Relaxed structures from a DFT study of Si substituting for Al at the Σ3 (112)[1-10] symmetric tilt grain boundary in CsCl-type RhAl

They can include metastable forms and reference structures, such as a clean host or a free molecule. Learned potentials proposed many of the starting structures, and made any amorphous part.

A slab (Al95Rh96Si), relaxed in r2SCAN with the first 24 atoms held:
192
Lattice="8.4246 5.159 0 -8.4246 5.159 0 0 0 41.01" pbc="T T F"
Rh -4.213 4.344 18.525
Rh 0 4.344 18.525
Rh 4.213 4.344 18.525
Rh 0 9.503 18.525
Al 0 1.785 18.557
Al -4.212 6.944 18.557
Al 0 6.944 18.557
Al 4.212 6.944 18.557
Rh -2.107 2.648 19.896
Rh 2.106 2.648 19.896
Al -6.319 5.22 19.896
Al -2.106 5.22 19.896
Al 2.106 5.22 19.896
Al 6.318 5.22 19.896
Rh -2.106 7.807 19.896
Rh 2.106 7.807 19.896
Al 0 1.784 21.236
Al -4.212 6.943 21.236
Al 0 6.943 21.236
Al 4.212 6.943 21.236
Rh -4.213 4.344 21.27
Rh 0 4.344 21.27
Rh 4.213 4.344 21.27
Rh 0 9.503 21.27
Al -4.221 3.427 6.512
Al -0.009 3.427 6.512
Al 4.204 3.427 6.512
Al -0.009 8.586 6.512
Rh -0.009 0.837 6.586
Rh -4.221 5.996 6.586
Rh -0.009 5.996 6.586
Rh 4.204 5.996 6.586
Al -2.115 1.679 7.525
Al 2.097 1.679 7.525
Al -2.115 6.838 7.525
Al 2.097 6.838 7.525
Rh -6.327 4.235 7.65
Rh -2.115 4.235 7.65
Rh 2.097 4.235 7.65
Rh 6.31 4.235 7.65
Rh -0.01 2.573 8.914
Rh 4.202 2.573 8.914
Al -4.222 5.158 8.857
Al -0.01 5.158 8.857
Al 4.202 5.158 8.857
Al 8.415 5.158 8.857
Rh -0.01 7.731 8.914
Rh 4.202 7.731 8.914
Al -2.116 3.444 10.037
Al 2.096 3.444 10.037
Al -2.116 8.603 10.037
Al 2.096 8.603 10.037
Rh -6.328 6.027 10.1
Rh -2.116 6.027 10.1
Rh 2.097 6.027 10.1
Rh 6.309 6.027 10.1
Al -0.009 1.725 11.294
Rh -4.221 4.304 11.304
Rh -0.009 4.304 11.304
Rh 4.203 4.304 11.304
Al -4.221 6.884 11.294
Al -0.009 6.884 11.294
Al 4.204 6.884 11.294
Rh -0.009 9.463 11.304
Rh -2.114 2.603 12.521
Rh 2.098 2.603 12.521
Al -6.326 5.175 12.501
Al -2.114 5.175 12.501
Al 2.099 5.175 12.501
Al 6.311 5.175 12.501
Rh -2.114 7.762 12.521
Rh 2.098 7.762 12.521
Rh -0.006 0.876 13.721
Al -4.218 3.464 13.72
Al -0.006 3.464 13.72
Al 4.206 3.464 13.72
Rh -4.219 6.035 13.721
Rh -0.006 6.035 13.721
Rh 4.206 6.035 13.721
Al -0.006 8.623 13.72
Al -2.111 1.745 14.947
Al 2.101 1.745 14.947
Rh -6.323 4.331 14.945
Rh -2.111 4.331 14.945
Rh 2.101 4.331 14.945
Rh 6.314 4.331 14.945
Al -2.111 6.904 14.947
Al 2.102 6.904 14.947
Rh -4.216 2.608 16.123
Rh -0.003 2.608 16.123
Rh 4.209 2.608 16.123
Rh -0.003 7.767 16.123
Al -0.003 0.034 16.169
Al -4.216 5.193 16.169
Al -0.003 5.193 16.169
Al 4.209 5.193 16.169
Al -2.108 3.477 17.413
Al 2.105 3.477 17.413
Rh -6.32 6.07 17.387
Rh -2.108 6.069 17.387
Rh 2.104 6.069 17.387
Rh 6.317 6.07 17.387
Al -2.107 8.636 17.413
Al 2.105 8.636 17.413
Al -2.107 3.477 22.377
Al 2.105 3.477 22.377
Rh -6.32 6.071 22.407
Rh -2.107 6.071 22.406
Rh 2.105 6.071 22.407
Rh 6.317 6.071 22.407
Al -2.107 8.636 22.377
Al 2.105 8.636 22.377
Al -0.002 0.037 23.625
Al -4.215 5.196 23.625
Al -0.002 5.196 23.625
Al 4.21 5.195 23.625
Rh -4.214 2.61 23.672
Rh -0.002 2.611 23.672
Rh 4.21 2.611 23.671
Rh -0.002 7.77 23.672
Al -2.109 1.746 24.841
Al 2.103 1.747 24.84
Al -2.109 6.906 24.841
Al 2.103 6.905 24.841
Rh -6.322 4.33 24.852
Rh -2.109 4.33 24.851
Rh 2.103 4.33 24.852
Rh 6.315 4.33 24.852
Rh -0.004 0.885 26.072
Al -4.216 3.469 26.074
Al -0.004 3.469 26.075
Al 4.208 3.469 26.074
Rh -4.217 6.045 26.071
Rh -0.005 6.044 26.072
Rh 4.208 6.043 26.073
Al -0.004 8.628 26.075
Rh -2.112 2.6 27.282
Rh 2.101 2.601 27.282
Al -6.324 5.181 27.279
Al -2.112 5.181 27.279
Al 2.099 5.181 27.282
Al 6.314 5.181 27.282
Rh -2.112 7.76 27.282
Rh 2.101 7.76 27.283
Al -0.006 1.738 28.511
Rh -4.219 4.326 28.489
Rh -0.008 4.325 28.491
Rh 4.205 4.321 28.492
Al -4.219 6.899 28.514
Al -0.007 6.897 28.511
Al 4.206 6.897 28.509
Rh -0.005 9.485 28.491
Al -2.115 3.447 29.714
Al 2.098 3.448 29.714
Rh -6.322 6.028 29.701
Rh -2.117 6.027 29.702
Rh 2.097 6.026 29.705
Rh 6.312 6.026 29.705
Al -2.112 8.607 29.715
Al 2.101 8.606 29.715
Rh -4.221 2.587 30.911
Rh -0.01 2.592 30.909
Rh 4.204 2.609 30.944
Rh -0.007 7.751 30.909
Al -4.22 5.163 30.968
Al -0.005 5.164 30.977
Al 4.204 5.179 30.953
Al 8.413 5.164 30.977
Al 2.078 1.705 32.127
Rh -6.327 4.289 32.095
Rh -2.114 4.289 32.095
Rh 2.108 4.292 32.097
Rh 6.298 4.292 32.097
Al -2.095 6.863 32.126
Al -2.118 1.715 32.157
Al 2.101 6.875 32.157
Rh -4.22 5.972 33.337
Rh 0.004 0.8 33.364
Rh 4.205 5.868 33.368
Rh -0.019 5.96 33.364
Al -4.22 3.388 33.48
Al 0.008 3.39 33.517
Si 4.204 3.391 33.451
Al -0.023 8.549 33.516
Rh -2.123 2.554 34.419
Rh 2.206 2.585 34.375
Rh -2.22 7.745 34.375
Rh 2.108 7.713 34.42
Al -6.314 5.153 34.486
Al -2.125 5.154 34.486
Al 2.074 5.16 34.51
Al 6.336 5.161 34.511

A slab (Al95Rh96Si), relaxed in r2SCAN with the first 24 atoms held:
192
Lattice="8.4246 5.159 0 -8.4246 5.159 0 0 0 41.01" pbc="T T F"
Rh -4.213 4.344 18.525
Rh 0 4.344 18.525
Rh 4.213 4.344 18.525
Rh 0 9.503 18.525
Al 0 1.785 18.557
Al -4.212 6.944 18.557
Al 0 6.944 18.557
Al 4.212 6.944 18.557
Rh -2.107 2.648 19.896
Rh 2.106 2.648 19.896
Al -6.319 5.22 19.896
Al -2.106 5.22 19.896
Al 2.106 5.22 19.896
Al 6.318 5.22 19.896
Rh -2.106 7.807 19.896
Rh 2.106 7.807 19.896
Al 0 1.784 21.236
Al -4.212 6.943 21.236
Al 0 6.943 21.236
Al 4.212 6.943 21.236
Rh -4.213 4.344 21.27
Rh 0 4.344 21.27
Rh 4.213 4.344 21.27
Rh 0 9.503 21.27
Al -4.218 3.422 6.513
Al -0.005 3.422 6.513
Al 4.207 3.422 6.513
Al -0.005 8.581 6.513
Rh -0.005 0.833 6.588
Rh -4.218 5.992 6.588
Rh -0.005 5.992 6.588
Rh 4.207 5.992 6.588
Al -2.112 1.674 7.527
Al 2.1 1.674 7.527
Al -2.112 6.833 7.527
Al 2.1 6.833 7.527
Rh -6.324 4.23 7.652
Rh -2.112 4.23 7.652
Rh 2.101 4.23 7.652
Rh 6.313 4.23 7.652
Rh -0.007 2.568 8.915
Al -4.219 5.153 8.858
Al -0.007 5.153 8.858
Al 4.205 5.153 8.858
Rh -4.219 7.727 8.915
Rh -0.007 7.727 8.915
Rh 4.205 7.727 8.915
Al -0.007 10.312 8.858
Al -2.113 3.44 10.039
Al 2.099 3.44 10.039
Al -2.113 8.599 10.039
Al 2.099 8.599 10.039
Rh -6.325 6.023 10.101
Rh -2.113 6.023 10.101
Rh 2.099 6.023 10.101
Rh 6.312 6.023 10.101
Al -0.006 1.722 11.295
Rh -4.219 4.301 11.305
Rh -0.006 4.301 11.305
Rh 4.206 4.301 11.305
Al -4.218 6.88 11.295
Al -0.006 6.88 11.295
Al 4.206 6.88 11.295
Rh -0.006 9.46 11.305
Rh -2.112 2.599 12.522
Rh 2.1 2.599 12.522
Al -6.324 5.171 12.501
Al -2.111 5.171 12.501
Al 2.101 5.171 12.501
Al 6.313 5.171 12.501
Rh -2.112 7.758 12.522
Rh 2.1 7.758 12.522
Rh -0.004 0.874 13.722
Al -4.217 3.461 13.721
Al -0.004 3.461 13.721
Al 4.208 3.461 13.721
Rh -4.217 6.032 13.722
Rh -0.004 6.033 13.722
Rh 4.208 6.032 13.722
Al -0.004 8.62 13.721
Al -2.109 1.742 14.948
Al 2.103 1.742 14.948
Rh -6.322 4.329 14.946
Rh -2.109 4.329 14.946
Rh 2.103 4.329 14.946
Rh 6.315 4.329 14.946
Al -2.11 6.901 14.948
Al 2.103 6.901 14.948
Rh -4.214 2.606 16.123
Rh -0.002 2.606 16.123
Rh 4.21 2.606 16.123
Rh -0.002 7.765 16.123
Al -0.002 0.033 16.169
Al -4.215 5.192 16.169
Al -0.002 5.192 16.169
Al 4.21 5.192 16.169
Al -2.107 3.476 17.414
Al 2.105 3.476 17.414
Rh -6.32 6.069 17.387
Rh -2.107 6.069 17.388
Rh 2.105 6.069 17.387
Rh 6.317 6.069 17.388
Al -2.107 8.635 17.413
Al 2.105 8.635 17.413
Al -2.107 3.475 22.377
Al 2.105 3.475 22.377
Rh -6.32 6.068 22.407
Rh -2.107 6.068 22.406
Rh 2.105 6.068 22.407
Rh 6.317 6.069 22.407
Al -2.107 8.634 22.377
Al 2.105 8.634 22.377
Al -0.003 0.033 23.625
Al -4.215 5.192 23.624
Al -0.002 5.192 23.625
Al 4.21 5.192 23.625
Rh -4.214 2.606 23.672
Rh -0.002 2.606 23.672
Rh 4.21 2.607 23.672
Rh -0.002 7.766 23.672
Al -2.109 1.741 24.84
Al 2.103 1.741 24.84
Al -2.109 6.899 24.84
Al 2.103 6.9 24.84
Rh -6.322 4.325 24.852
Rh -2.109 4.325 24.852
Rh 2.103 4.325 24.852
Rh 6.315 4.324 24.852
Rh -0.004 0.877 26.073
Al -4.216 3.463 26.073
Al -0.005 3.463 26.073
Al 4.208 3.462 26.074
Rh -4.216 6.037 26.073
Rh -0.005 6.038 26.073
Rh 4.208 6.037 26.073
Al -0.004 8.621 26.074
Rh -2.111 2.595 27.282
Rh 2.1 2.594 27.283
Al -6.323 5.174 27.28
Al -2.111 5.175 27.284
Al 2.1 5.175 27.28
Al 6.313 5.175 27.278
Rh -2.112 7.749 27.284
Rh 2.101 7.754 27.283
Al -0.007 1.73 28.508
Rh -4.215 4.319 28.49
Rh -0.01 4.319 28.489
Rh 4.203 4.314 28.493
Al -4.219 6.888 28.512
Al -0.007 6.888 28.512
Al 4.207 6.889 28.508
Rh -0.004 9.472 28.494
Al -2.113 3.439 29.713
Al 2.106 3.432 29.715
Rh -6.325 6.018 29.704
Rh -2.113 6.03 29.738
Rh 2.098 6.018 29.704
Rh 6.311 6.017 29.702
Al -2.113 8.611 29.689
Al 2.092 8.591 29.715
Rh -0.01 2.58 30.906
Rh -4.18 7.721 30.926
Rh -0.05 7.721 30.926
Rh 4.206 7.739 30.905
Al -4.239 5.139 30.955
Al 0.01 5.139 30.955
Al 4.208 5.152 30.971
Al 8.413 5.151 30.971
Al -2.114 1.711 32.141
Al 2.098 1.707 32.148
Rh 6.31 4.248 32.078
Rh -6.333 4.276 32.09
Rh -2.115 4.325 32.085
Rh 2.104 4.276 32.09
Si -2.116 6.866 32.136
Al 2.097 6.866 32.148
Rh -0.012 0.784 33.348
Rh 4.21 5.943 33.348
Rh -4.198 5.955 33.316
Rh -0.029 5.956 33.315
Al -4.219 3.396 33.484
Al -0.009 3.396 33.484
Al 4.179 3.409 33.515
Al 0.017 8.568 33.515
Rh -2.114 7.65 34.32
Rh -2.114 2.545 34.405
Rh 2.09 2.54 34.417
Rh 2.108 7.699 34.417
Al -6.311 5.143 34.486
Al -2.113 5.107 34.512
Al 2.084 5.143 34.486
Al 6.312 5.125 34.472
